Relaxed point defects in TaNbC2 (P63/mmc)

Each is one defect in a periodic cell, named by the atoms that it adds and removes. Nearby atoms may have rearranged, and its site needn't be the most stable one. Unless it was free, the lattice is the bulk crystal's, which may come from another functional.

Cu in place of one Ta atom (C36CuNb18Ta17), relaxed in PBEsol:
72
Lattice="-9.3396 0 0 4.6698 -8.0884 0 0 0 10.4358" pbc="T T T"
Ta -1.603 -8.086 0.001
Ta 1.61 -8.086 0.001
Ta -6.198 -5.434 0.001
Ta -3.135 -5.433 0.001
Ta -7.805 -2.651 0.001
Ta -4.666 -2.694 0.026
Ta -1.528 -2.651 0.001
Cu -9.335 -0.001 0.002
C -4.666 -6.272 1.283
C -1.558 -6.292 1.261
C 1.565 -6.292 1.261
C -6.224 -3.593 1.268
C -3.109 -3.593 1.268
C 0.003 -3.588 1.261
C -7.765 -0.905 1.283
C -4.666 -0.896 1.268
C -1.568 -0.905 1.283
Nb -3.114 -7.19 2.594
Nb 0.003 -7.189 2.605
Nb 3.121 -7.19 2.593
Nb -4.666 -4.471 2.634
Nb -1.554 -4.491 2.605
Nb 1.561 -4.491 2.604
Nb -6.205 -1.806 2.634
Nb -3.128 -1.806 2.634
Nb 0.004 -1.791 2.593
C -4.666 -6.288 3.952
C -1.558 -6.292 3.953
C 1.565 -6.292 3.953
C -6.224 -3.593 3.967
C -3.109 -3.593 3.967
C 0.004 -3.587 3.953
C -7.779 -0.897 3.952
C -4.666 -0.896 3.967
C -1.554 -0.897 3.951
Ta -4.666 -8.086 5.219
Ta -1.552 -8.086 5.219
Ta 1.559 -8.086 5.219
Ta -6.224 -5.39 5.219
Ta -3.109 -5.389 5.219
Ta 0.003 -5.39 5.21
Ta -7.779 -2.695 5.219
Ta -4.666 -2.694 5.228
Ta -1.554 -2.695 5.219
C -3.109 -7.187 6.487
C 0.003 -7.189 6.472
C 3.116 -7.187 6.487
C -4.666 -4.497 6.485
C -1.554 -4.491 6.472
C 1.561 -4.491 6.472
C -6.228 -1.793 6.485
C -3.105 -1.793 6.485
C 0.003 -1.797 6.487
Nb -4.666 -6.294 7.845
Nb -1.535 -6.279 7.805
Nb 1.542 -6.279 7.805
Nb -6.224 -3.593 7.834
Nb -3.109 -3.593 7.834
Nb 0.003 -3.613 7.805
Nb -7.784 -0.894 7.845
Nb -4.666 -0.896 7.834
Nb -1.549 -0.894 7.845
C -3.095 -7.179 9.156
C 0.003 -7.189 9.171
C 3.102 -7.179 9.156
C -4.666 -4.497 9.177
C -1.554 -4.491 9.171
C 1.561 -4.491 9.171
C -6.228 -1.793 9.177
C -3.105 -1.793 9.177
C 0.003 -1.813 9.156
Ta 0.003 -5.39 10.413

Cu in place of one Nb atom (C36CuNb17Ta18), relaxed in PBEsol:
72
Lattice="-9.3396 0 0 4.6698 -8.0884 0 0 0 10.4358" pbc="T T T"
Ta 0.004 -5.391 0.007
Ta -7.779 -2.694 0.007
Ta -4.666 -2.686 0.02
Ta -1.554 -2.694 0.007
Ta -6.216 -0.002 0.02
Ta -3.117 -0.002 0.019
C -4.666 -6.289 1.255
C -1.558 -6.286 1.26
C 1.565 -6.286 1.26
C -6.223 -3.599 1.26
C -3.11 -3.598 1.26
C 0.003 -3.593 1.262
C -7.784 -0.894 1.26
C -4.666 -0.897 1.275
C -1.548 -0.894 1.26
Nb -3.113 -7.186 2.605
Nb 0.003 -7.183 2.603
Nb 3.12 -7.186 2.605
Nb -4.666 -4.495 2.605
Nb -1.557 -4.494 2.608
Nb 1.564 -4.494 2.608
Nb -6.227 -1.798 2.603
Nb -3.106 -1.798 2.603
Nb 0.003 -1.791 2.608
C 0.003 -3.593 3.95
C -4.666 -0.897 3.915
C -4.667 -6.289 3.953
C -1.557 -6.287 3.951
C 1.564 -6.287 3.951
C -6.223 -3.597 3.951
C -3.11 -3.597 3.951
C -7.784 -0.895 3.951
C -1.549 -0.895 3.951
Ta 0.003 -5.393 5.203
Ta -7.777 -2.693 5.203
Ta -4.667 -2.682 5.179
Ta -1.556 -2.693 5.203
Ta -6.213 -0.004 5.179
Ta -3.12 -0.004 5.179
Ta -4.667 -8.062 5.254
Ta -6.202 -5.403 5.254
Ta -3.131 -5.403 5.254
C -3.083 -7.203 6.456
C 0.003 -7.19 6.464
C 3.09 -7.203 6.455
C -4.666 -4.461 6.456
C -1.556 -4.493 6.483
C 1.563 -4.493 6.483
C -6.221 -1.794 6.464
C -3.112 -1.794 6.464
C 0.003 -1.792 6.483
Nb -1.549 -6.301 7.817
Nb 1.556 -6.301 7.817
Nb -6.214 -3.583 7.817
Nb -3.118 -3.583 7.817
Nb 0.004 -3.593 7.823
Nb -7.767 -0.894 7.817
Nb -4.666 -0.897 7.821
Nb -1.566 -0.894 7.817
Cu -4.665 -6.289 8.258
C -3.074 -7.208 9.176
C 0.004 -7.19 9.179
C 3.082 -7.208 9.176
C -4.666 -4.451 9.176
C -1.555 -4.493 9.163
C 1.562 -4.493 9.163
C -6.221 -1.794 9.179
C -3.111 -1.794 9.179
C 0.004 -1.793 9.163
Ta -4.666 -8.083 10.417
Ta -6.22 -5.392 10.417
Ta -3.113 -5.392 10.417

Cu in place of one C atom (C35CuNb18Ta18), relaxed in PBEsol:
72
Lattice="-9.3396 0 0 4.6698 -8.0884 0 0 0 10.4358" pbc="T T T"
Ta -1.561 -8.082 0.006
Ta 1.568 -8.082 0.006
Ta 0.003 -5.403 0.013
Ta -7.768 -2.688 0.013
Ta -4.666 -2.704 0.006
Ta -1.565 -2.688 0.013
C -1.542 -6.291 1.256
C 1.549 -6.291 1.256
C -6.227 -3.582 1.256
C -3.106 -3.582 1.256
C 0.004 -3.593 1.273
C -7.772 -0.905 1.256
C -4.666 -0.897 1.259
C -1.56 -0.905 1.256
Cu -4.667 -6.289 1.427
Nb 0.004 -7.189 2.623
Nb -1.558 -4.494 2.606
Nb 1.565 -4.494 2.606
Nb -6.221 -1.794 2.623
Nb -3.111 -1.795 2.623
Nb 0.004 -1.79 2.606
Nb -2.948 -7.281 2.685
Nb 2.955 -7.281 2.685
Nb -4.667 -4.305 2.685
C -4.667 -6.289 3.817
C 0.004 -3.593 3.947
C -1.525 -6.28 3.984
C 1.531 -6.28 3.985
C -6.245 -3.572 3.984
C -3.088 -3.573 3.984
C -7.773 -0.926 3.984
C -4.666 -0.897 3.976
C -1.56 -0.926 3.984
Ta -4.667 -8.078 5.194
Ta -6.216 -5.395 5.194
Ta -3.118 -5.395 5.194
Ta 0.003 -5.392 5.228
Ta -7.778 -2.693 5.228
Ta -4.666 -2.69 5.231
Ta -1.555 -2.694 5.228
Ta -6.219 0 5.231
Ta -3.114 -0.001 5.232
C -3.117 -7.184 6.477
C 0.003 -7.195 6.494
C 3.124 -7.184 6.477
C -4.666 -4.5 6.477
C -1.569 -4.501 6.476
C 1.576 -4.501 6.476
C -6.216 -1.792 6.494
C -3.116 -1.792 6.494
C 0.004 -1.777 6.476
Nb -4.666 -6.289 7.843
Nb -1.551 -6.289 7.82
Nb 1.558 -6.289 7.82
Nb -6.223 -3.591 7.82
Nb -3.109 -3.591 7.82
Nb 0.004 -3.593 7.837
Nb -7.778 -0.898 7.82
Nb -4.666 -0.897 7.839
Nb -1.554 -0.898 7.82
C -1.53 -4.478 9.148
C 1.536 -4.478 9.148
C 0.004 -1.823 9.148
C -3.105 -7.191 9.165
C 0.004 -7.196 9.177
C 3.112 -7.191 9.165
C -4.666 -4.486 9.165
C -6.215 -1.791 9.177
C -3.117 -1.791 9.177
Ta -3.02 -5.339 10.326
Ta 3.027 -5.338 10.325
Ta 0.004 -0.102 10.325
